Relaxed surfaces of NdBiAl2O6 (R3)

Miller indices refer to the conventional cell with roughly a = 5.3 Å, c = 13.0 Å. A slab's termination, or an adsorbate's site, needn't be the most stable one. Unless it was free, the lattice is the bulk crystal's, which may come from another functional.

A (11-23) slab (10 Al, 5 Bi, 5 Nd and 30 O atoms), relaxed in r2SCAN+rVV10 with the first 19 atoms held:
50
Lattice="5.3107 0 0 -2.6296 8.8456 0 0 0 26.8155" pbc="T T F"
Al -0.003 3.22 11.645
O 1.524 2.21 12.243
O 2.768 6.189 12.302
Bi -0.145 6.483 12.312
O 4.152 1.957 12.412
Al 2.675 0.799 12.766
O -1.368 8.421 13.074
O 0.052 4.249 13.212
O 1.257 8.235 13.207
Nd 2.645 4.027 13.361
Al 2.678 7.237 13.916
O -1.106 6.226 14.514
O 2.768 1.36 14.573
Bi -0.145 1.654 14.583
O 1.522 5.974 14.682
Al 0.045 4.815 15.037
O 3.943 3.592 15.345
O 1.257 3.406 15.478
O 2.733 8.266 15.483
O 0.065 2.88 7.534
O 0.151 6.819 7.81
Bi 2.288 7.155 7.769
Al -0.096 1.424 8.397
O 3.798 0.393 8.472
O 2.736 5.161 8.646
O 1.049 0.086 8.711
Nd -0.143 4.724 8.736
Al -0.058 8.045 9.249
O 1.571 7.086 9.941
O 0.067 2.124 10.088
Bi 2.466 2.426 10.088
O -1.126 6.817 10.252
Al 2.666 5.634 10.47
O 1.219 4.406 10.77
O 2.672 0.31 10.905
O 3.817 4.144 10.934
Nd 2.661 8.794 11.102
Nd 0.056 8.1 15.666
Al 2.675 2.363 16.312
Bi 2.771 5.582 16.743
O 4.205 1.368 16.848
O -0.018 5.419 16.764
O 1.448 1.15 17.018
Al -2.554 8.777 17.218
O 2.663 3.579 17.73
O 1.381 7.577 17.691
O -1.342 7.452 17.769
Nd 0.195 3.359 17.921
Al 0.08 6.513 18.272
O 0.189 5.143 19.281

A (11-23) slab (10 Al, 5 Bi, 5 Nd and 30 O atoms), relaxed in r2SCAN+rVV10 with the first 20 atoms held:
50
Lattice="5.3107 0 0 -2.6296 8.8456 0 0 0 27.0437" pbc="T T F"
Al -0.003 8.049 11.704
O 1.524 7.039 12.302
O 0.087 2.173 12.361
Bi 2.485 2.466 12.372
O -1.159 6.787 12.471
Al 2.675 5.628 12.825
O 1.262 4.405 13.134
O 2.682 0.233 13.272
O 3.886 4.219 13.267
Nd 5.275 0.011 13.42
Al -0.003 3.22 13.975
O 1.524 2.21 14.573
O 2.768 6.189 14.632
Bi -0.145 6.483 14.643
O 4.152 1.957 14.742
Al 2.675 0.799 15.096
O -1.368 8.421 15.405
O 0.052 4.249 15.543
O 1.257 8.235 15.538
Nd 2.645 4.027 15.691
O 0.064 7.709 7.593
Bi -0.393 3.139 7.828
O 2.781 2.803 7.87
O -1.512 5.222 8.533
Al -0.096 6.254 8.456
O 0.055 1.145 8.705
Nd 2.487 0.708 8.796
O 1.05 4.915 8.77
Al 2.572 4.029 9.308
O 4.201 3.07 10.001
O 0.067 6.954 10.146
Bi 2.467 7.256 10.149
O 1.504 2.801 10.312
Al -0.015 1.618 10.529
O 3.849 0.39 10.829
O 1.136 0.128 10.992
O 2.672 5.138 10.965
Nd -0.021 4.779 11.16
Al 2.672 7.173 16.373
O 2.611 1.406 16.817
Bi 0.068 1.554 16.823
O -1.103 6.206 16.915
O 1.441 5.972 17.078
Al 0.061 4.759 17.275
O 3.995 3.555 17.736
O 1.268 3.424 17.83
O 2.656 8.398 17.793
Nd 0.187 8.178 17.972
Al 2.696 2.495 18.33
O 2.81 1.123 19.334

A (02-21) slab (20 Al, 10 Bi, 10 Nd and 60 O atoms), relaxed in r2SCAN+rVV10 with the first 36 atoms held:
100
Lattice="5.3365 0 0 0 17.5748 0 0 0 26.9334" pbc="T T F"
O 4.168 6.711 11.363
O 1.5 15.498 11.363
Al 2.668 5.617 11.742
Al 0 14.404 11.742
O 1.205 4.436 12.08
O 3.873 13.224 12.08
O 2.932 0.001 12.31
Bi 0 0.237 12.348
O 0.264 8.789 12.31
Bi 2.668 9.025 12.348
O 3.867 4.356 12.53
O 1.199 13.143 12.53
Al 0 3.244 12.884
Al 2.668 12.031 12.884
O 1.43 1.991 13.193
O 4.098 10.779 13.193
O 2.407 6.335 13.475
Nd 0 6.463 13.457
O 5.075 15.122 13.475
Nd 2.668 15.25 13.457
O 4.168 1.912 13.638
O 1.5 10.699 13.638
Al 2.668 0.818 14.017
Al 0 9.606 14.017
O 3.873 8.425 14.355
O 1.205 17.212 14.355
O 0.264 3.99 14.585
Bi 2.668 4.226 14.623
O 2.932 12.777 14.585
Bi 0 13.014 14.623
O 1.199 8.345 14.805
O 3.867 17.132 14.805
Al 2.668 7.233 15.159
Al 0 16.02 15.159
O 4.098 5.98 15.468
O 1.43 14.767 15.468
O 2.313 5.306 7.657
O 4.891 14.125 7.715
O 2.993 9.287 7.912
Bi 5.119 9.45 7.909
Al 2.694 3.89 8.532
Al 0.088 12.704 8.508
O 1.551 11.747 8.566
O 4.154 2.941 8.755
O 5.061 7.342 8.839
Nd 2.611 7.156 8.863
Nd 5.328 15.955 8.916
O 4.283 11.374 8.957
O 2.352 15.821 8.966
O 1.372 2.894 9.172
Al 2.614 10.465 9.345
Al 5.291 1.756 9.556
O 4.037 0.408 9.746
O 1.047 9.362 9.75
Bi 5.315 4.888 10.044
Bi 2.646 13.897 9.995
O 3.018 4.767 10.132
O 0.346 13.538 10.113
O 1.266 0.487 10.204
O 3.827 9.202 10.38
Al 2.698 16.881 10.485
Al 5.292 8.022 10.621
O 1.444 6.826 10.912
O 4.124 15.571 10.911
Nd 2.653 2.392 11.148
O 5.059 2.393 11.248
O 2.389 11.13 11.187
Nd 5.328 11.203 11.191
Nd 0.004 1.672 15.658
O 5.083 10.279 15.749
Nd 2.659 10.543 15.707
O 2.42 1.52 15.811
O 4.181 14.738 15.944
O 1.494 5.89 15.97
Al 5.294 4.788 16.293
Al 2.679 13.607 16.437
O 3.824 3.601 16.539
O 3.013 8.055 16.781
O 1.251 12.385 16.768
O 0.394 16.836 16.806
Bi 5.323 8.246 16.869
Bi 2.653 16.798 17.007
O 1.048 3.399 17.159
O 3.995 12.416 17.163
Al 5.3 11.162 17.347
Al 2.644 2.385 17.517
O 1.396 9.966 17.748
O 4.344 1.455 17.947
O 2.338 14.705 17.905
Nd 0.003 14.513 17.996
O 5.077 5.427 18.084
Nd 2.62 5.715 18.07
O 4.205 9.886 18.175
Al 0.114 0.138 18.412
O 1.68 0.947 18.355
Al 2.718 8.953 18.374
Bi 5.11 3.417 19.012
O 2.983 3.539 18.991
O 4.87 16.324 19.211
O 2.374 7.556 19.289

A (01-15) slab (10 Al, 5 Bi, 5 Nd and 30 O atoms), relaxed in r2SCAN+rVV10 with the first 17 atoms held:
50
Lattice="5.3365 0 0 2.6682 8.834 0 0 0 26.67" pbc="T T F"
O 3.867 7.366 11.264
Al 2.668 8.776 11.738
O 4.098 1.323 12.121
O 1.5 0.929 12.343
O 5.601 5.546 12.286
Bi 2.668 5.667 12.493
Al 2.668 2.357 12.892
O 3.873 3.735 13.303
O 2.407 7.893 13.393
O 1.199 3.337 13.527
Nd 5.336 7.988 13.48
Al 5.336 4.746 14.001
O 4.098 6.128 14.384
O 2.932 1.517 14.549
O 6.836 5.733 14.605
Bi 5.336 1.637 14.756
Al 2.668 7.162 15.155
O 5.122 0.229 7.579
O 2.977 5.102 7.832
Bi 5.112 5.049 7.971
Al 5.279 1.649 8.498
O 1.097 2.987 8.737
O 5.121 7.052 8.831
Nd 2.656 7.288 8.896
O 3.831 2.569 8.983
Al 2.597 3.995 9.311
O 4.222 4.916 10.045
O 6.795 5.318 9.969
O 0.289 0.821 10.095
Bi 2.674 0.929 10.217
Al 5.37 6.388 10.604
O 2.409 3.041 11.105
Nd 5.351 3.216 11.149
O 6.538 7.786 11.057
Nd 2.634 3.888 15.612
O 5.031 3.873 15.631
O 3.856 8.558 15.576
O 6.557 8.157 15.907
Al 2.619 0.764 16.378
O 1.299 2.049 16.693
O 3.041 6.369 16.791
O 4.109 1.802 17.051
Bi 5.436 6.54 17.219
Al 5.281 3.311 17.327
O 1.375 4.355 17.702
Nd 2.653 8.674 17.852
O 4.978 8.576 17.962
O 4.123 4.43 18.221
Al 2.649 5.379 18.28
O 7.184 6.789 18.976

A (01-12) slab (6 Al, 3 Bi, 3 Nd and 18 O atoms), relaxed in r2SCAN+rVV10 with the first 10 atoms held:
30
Lattice="5.3107 0 0 0 5.3365 0 0 0 25.1127" pbc="T T F"
O 0.052 0.264 11.524
O 2.768 2.407 11.526
Nd 2.645 0 11.564
Bi 5.166 2.668 11.66
O 1.257 3.873 13.216
O 3.943 4.098 13.175
Al 0.045 0 13.416
Al 2.678 2.668 13.432
O 4.205 1.5 13.543
O 1.522 1.199 13.588
O 2.661 2.966 7.643
O 0.197 5.094 7.617
Nd 5.217 2.735 7.94
Bi 2.412 5.173 7.865
O 3.875 1.217 9.353
O 1.238 1.456 9.376
O 1.53 4.192 9.646
Al 5.296 0.052 9.673
Al 2.662 2.632 9.654
O 4.125 3.914 9.652
O 2.718 2.851 15.272
O 0.02 5.123 15.263
Nd 0.071 2.647 15.467
Bi 2.706 5.279 15.785
O 1.371 1.334 17.078
O 4.037 1.318 17.097
Al 2.721 2.672 17.11
Al 0.047 5.29 17.104
O 1.409 4.018 17.221
O 4.039 3.988 17.233

A (11-20) slab (8 Al, 4 Bi, 4 Nd and 24 O atoms), relaxed in r2SCAN+rVV10 with the first 16 atoms held:
40
Lattice="5.3107 0 0 -0.0516 7.5286 0 0 0 25.9682" pbc="T T F"
O 2.594 1.897 11.406
Al 2.688 0.023 11.667
Bi 0.196 2.031 11.667
Al 2.684 3.803 11.667
Nd 0.036 5.7 11.667
O 2.629 5.66 11.931
O 1.211 0.195 12.866
O 4.105 3.587 12.872
O 1.419 3.546 13.096
O 3.838 0.15 13.166
O 5.223 5.661 14.074
Al 0.054 0.039 14.335
Nd 2.717 1.935 14.335
Al 0.007 3.787 14.335
Bi 2.826 5.796 14.335
O 0 1.895 14.599
O 3.753 0.128 7.954
O 1.757 3.755 7.991
O 5.174 5.63 8.765
Bi 2.855 5.696 8.786
Nd 2.726 1.918 8.995
Al 0.281 3.841 9.044
Al 5.178 0.017 9.087
O 0.085 1.932 9.061
O 1.437 7.379 10.037
O 3.86 3.897 10.099
O 1.157 3.917 10.608
O 4.112 7.4 10.572
O 3.838 3.93 15.425
O 1.499 7.43 15.377
O 4.078 7.302 15.85
O 1.203 3.835 15.99
O 2.863 1.85 16.876
Al 2.853 3.863 16.927
Al 2.404 7.52 16.924
Bi 5.22 1.973 17.059
Nd 0.018 5.675 17.106
O 2.6 5.681 17.237
O 0.982 0.092 17.979
O 4.297 3.781 18.038
